Relaxed surfaces of MgS (F-43m)

Miller indices refer to the conventional cell with roughly a = 5.7 Å. A slab's termination, or an adsorbate's site, needn't be the most stable one. Unless it was free, the lattice is the bulk crystal's, which may come from another functional.

A (110) slab (8 Mg and 8 S atoms), relaxed in r2SCAN+rVV10:
16
Lattice="3.9929 0 0 0 5.6468 0 0 0 28.2952" pbc="T T F"
S 1.996 1.439 7.065
Mg 0 0.268 7.507
Mg 1.996 2.775 9.077
S 0 4.184 9.18
S 1.996 1.371 11.12
Mg 0 5.598 11.187
Mg 1.996 2.77 13.125
S 0 4.182 13.17
S 1.996 1.359 15.126
Mg 0 5.593 15.17
Mg 1.996 2.775 17.109
S 0 4.195 17.175
S 1.996 1.361 19.115
Mg 0 5.599 19.219
Mg 1.996 3.092 20.788
S 0 4.262 21.23
